Relaxed structures: Fdd2 Sr3P4(010) on Pmn21 Cu2ZnSiS4(010)

2 cells of Sr3P4(010) on 2 of Cu2ZnSiS4(010), with [001] along [001]; the film is strained by +4.5% and +2.1% in the plane and −2.2% along its normal. The learned potential PET-MAD placed the film on the substrate, for up to three pairs of terminations. DFT then relaxed up to 6 Å on each side of the interface, with the rest of the substrate held and the rest of the film rigid, and the same atoms of each slab alone.

The interface (24 Cu, 48 P, 48 S, 12 Si, 36 Sr and 12 Zn atoms), relaxed in r2SCAN+rVV10:
180
Lattice="6.0986 0 0 0 14.566 0 0 0 57.6" pbc="T T F"
S 0.712 1.728 7.157
S 0.714 5.562 7.156
S 0.712 9.011 7.157
S 0.714 12.845 7.156
Cu 2.787 1.819 7.847
Cu 2.786 5.462 7.85
Cu 2.787 9.102 7.847
Cu 2.786 12.745 7.85
Si 0.075 0.003 8.241
S 4.014 0 8.176
Si 0.075 7.286 8.241
S 4.014 7.283 8.176
Zn 0.134 3.647 8.379
Zn 0.134 10.93 8.379
S 3.852 3.641 8.518
S 3.852 10.924 8.518
S 0.755 0.004 10.291
Zn 3.095 0.002 10.336
S 0.755 7.287 10.291
Zn 3.095 7.285 10.336
Si 3.098 3.643 10.519
Si 3.098 10.927 10.519
S 0.959 3.643 10.56
S 0.959 10.926 10.56
Cu 6.093 1.79 11.475
S 3.828 1.901 11.537
S 3.828 5.387 11.536
Cu 6.092 5.499 11.473
Cu 6.093 9.073 11.475
S 3.828 9.184 11.537
S 3.828 12.67 11.536
Cu 6.092 12.782 11.473
S 0.771 1.729 13.636
S 0.771 5.554 13.636
S 0.771 9.012 13.636
S 0.771 12.837 13.636
Cu 3.031 1.84 13.679
Cu 3.031 5.443 13.679
Cu 3.031 9.123 13.679
Cu 3.031 12.726 13.679
S 4.003 0 14.618
S 4.003 7.283 14.618
Si 0.045 0 14.682
Si 0.045 7.283 14.682
Zn 0.037 3.642 14.801
S 3.802 3.642 14.849
Zn 0.037 10.925 14.801
S 3.802 10.925 14.849
S 0.752 0 16.696
Zn 3.087 0 16.744
S 0.752 7.283 16.696
Zn 3.087 7.283 16.744
S 0.954 3.642 16.927
Si 3.094 3.642 16.863
S 0.954 10.925 16.927
Si 3.094 10.925 16.863
Cu 6.08 1.802 17.866
S 3.82 1.912 17.909
S 3.82 5.37 17.909
Cu 6.08 5.481 17.866
Cu 6.08 9.085 17.866
S 3.82 9.195 17.909
S 3.82 12.653 17.909
Cu 6.08 12.764 17.866
S 0.732 1.716 20.036
Cu 2.986 1.792 20.035
Cu 2.994 5.494 20.028
S 0.747 5.559 20.029
S 0.777 9.028 20.031
Cu 2.984 12.772 20.029
Cu 3.041 9.153 20.073
S 0.735 12.821 20.05
S 4.004 7.292 20.966
S 3.967 14.564 21.023
S 3.746 3.648 21.103
Si 0.05 7.305 21.083
Si 0.01 14.554 21.098
Zn 6.076 3.637 21.173
S 3.792 10.998 21.182
Zn 0.026 10.898 21.253
S 0.702 0 23.136
Si 3.032 3.603 23.099
Zn 3.131 7.18 23.103
S 0.77 7.267 23.113
Zn 3.042 14.477 23.143
Si 3.173 10.906 23.223
S 0.88 3.517 23.33
S 1.017 10.802 23.388
Cu 5.846 5.382 23.699
Cu 5.965 12.633 23.878
S 4.069 9.167 24.01
S 3.7 1.893 24.151
S 3.714 5.258 24.29
S 3.811 12.601 24.411
Cu 5.987 1.7 24.503
Cu 1.583 8.862 24.655
Sr 5.219 10.314 26.536
Sr 2.332 3.148 26.562
P 5.628 1.853 26.711
P 1.92 9.081 26.819
P 0.691 12.963 27.795
P 3.538 7.967 27.87
Sr 3.861 14.207 27.946
P 0.846 0.665 28.025
P 3.594 5.702 27.95
Sr 0.543 6.875 28.181
P 5.31 11.868 29.172
Sr 5.199 3.294 29.325
P 2.187 4.547 29.291
Sr 2.104 10.612 29.323
Sr 3.568 6.906 30.841
Sr 0.569 14.159 30.822
P 3.761 0.963 30.854
P 0.66 8.252 30.904
P 5.186 2.072 32.175
Sr 2.166 3.21 32.199
P 5.171 4.363 32.224
P 2.137 9.355 32.175
Sr 5.215 10.493 32.199
P 2.122 11.646 32.224
P 3.722 5.457 33.536
P 0.673 12.74 33.536
Sr 0.563 6.776 33.552
Sr 3.612 14.059 33.552
P 2.208 1.815 35.111
Sr 5.134 3.133 35.091
P 5.257 9.098 35.111
Sr 2.085 10.416 35.091
P 3.65 0.712 36.423
Sr 3.703 6.854 36.449
P 0.601 7.995 36.423
Sr 0.654 14.137 36.449
P 0.613 5.703 36.466
P 3.663 12.986 36.466
Sr 2.086 3.284 37.793
P 5.257 4.603 37.768
Sr 5.135 10.567 37.793
P 2.208 11.886 37.768
Sr 0.56 6.926 39.336
Sr 3.609 14.209 39.336
P 0.68 0.966 39.361
P 3.729 8.249 39.361
P 2.137 2.072 40.658
Sr 5.215 3.21 40.682
P 2.122 4.363 40.707
P 5.186 9.355 40.658
Sr 2.166 10.493 40.682
P 5.171 11.646 40.707
P 0.673 5.457 42.019
Sr 3.612 6.776 42.035
P 3.722 12.74 42.019
Sr 0.563 14.059 42.035
P 5.257 1.815 43.595
Sr 2.085 3.133 43.574
P 2.208 9.098 43.595
Sr 5.134 10.416 43.574
P 0.601 0.712 44.906
P 3.663 5.703 44.949
Sr 0.654 6.854 44.932
P 3.65 7.995 44.906
P 0.613 12.986 44.949
Sr 3.703 14.137 44.932
Sr 5.125 3.253 46.308
P 2.204 4.611 46.253
Sr 2.076 10.535 46.308
P 5.253 11.894 46.253
Sr 3.656 6.964 47.814
Sr 0.606 14.247 47.814
P 3.712 0.939 47.874
P 0.662 8.222 47.874
Sr 2.194 3.302 49.022
Sr 5.243 10.585 49.022
P 5.142 4.281 49.217
P 2.093 11.564 49.217
P 5.127 2 49.313
P 2.078 9.283 49.313
Sr 0.709 6.575 50.391
Sr 3.759 13.858 50.391
P 3.789 5.518 50.49
P 0.74 12.801 50.49

The strained slab of Fdd2 Sr3P4(010) alone (48 P and 36 Sr atoms), relaxed in r2SCAN+rVV10:
84
Lattice="6.0986 0 0 0 14.566 0 0 0 38.4" pbc="T T F"
P 5.308 1.863 7.278
Sr 2.25 2.937 7.345
P 2.258 9.145 7.278
Sr 5.299 10.219 7.345
P 3.655 5.675 8.464
P 0.606 12.957 8.463
P 0.588 0.663 8.57
P 3.637 7.946 8.57
Sr 0.69 6.94 8.742
Sr 3.74 14.223 8.742
Sr 5.19 3.302 9.95
P 2.219 4.566 9.867
Sr 2.141 10.585 9.95
P 5.268 11.85 9.867
P 3.738 0.967 11.522
Sr 3.607 6.883 11.456
P 0.689 8.251 11.522
Sr 0.558 14.166 11.456
P 5.198 2.072 12.809
Sr 2.177 3.21 12.833
P 2.149 9.355 12.809
Sr 5.227 10.493 12.833
P 5.182 4.364 12.858
P 2.133 11.647 12.858
P 3.734 5.457 14.17
Sr 0.574 6.777 14.187
P 0.685 12.74 14.17
Sr 3.623 14.06 14.187
P 2.22 1.815 15.746
Sr 5.146 3.134 15.726
P 5.269 9.098 15.746
Sr 2.097 10.416 15.726
P 3.661 0.712 17.057
P 0.625 5.703 17.1
Sr 3.715 6.854 17.083
P 0.612 7.995 17.057
P 3.674 12.986 17.1
Sr 0.665 14.137 17.083
Sr 2.097 3.284 18.427
P 5.269 4.603 18.403
Sr 5.146 10.567 18.427
P 2.22 11.886 18.403
P 0.692 0.966 19.995
Sr 0.572 6.926 19.97
P 3.741 8.249 19.995
Sr 3.621 14.209 19.97
P 2.149 2.072 21.293
Sr 5.227 3.21 21.317
P 2.133 4.364 21.341
P 5.198 9.355 21.293
Sr 2.177 10.493 21.317
P 5.182 11.647 21.341
P 0.685 5.457 22.654
Sr 3.623 6.777 22.67
P 3.734 12.74 22.654
Sr 0.574 14.06 22.67
P 5.269 1.815 24.229
Sr 2.097 3.134 24.209
P 2.22 9.098 24.229
Sr 5.146 10.416 24.209
P 0.612 0.712 25.54
P 3.661 7.995 25.54
P 3.674 5.703 25.584
Sr 0.665 6.854 25.567
P 0.625 12.986 25.584
Sr 3.715 14.137 25.567
Sr 5.137 3.253 26.942
P 2.216 4.611 26.887
Sr 2.088 10.536 26.942
P 5.265 11.894 26.887
Sr 3.667 6.964 28.448
Sr 0.618 14.247 28.448
P 3.723 0.939 28.509
P 0.674 8.222 28.509
Sr 2.206 3.302 29.657
Sr 5.255 10.585 29.657
P 5.139 2.001 29.947
P 5.154 4.281 29.852
P 2.09 9.284 29.947
P 2.104 11.564 29.852
Sr 0.721 6.575 31.026
Sr 3.77 13.858 31.026
P 3.801 5.518 31.125
P 0.752 12.801 31.125
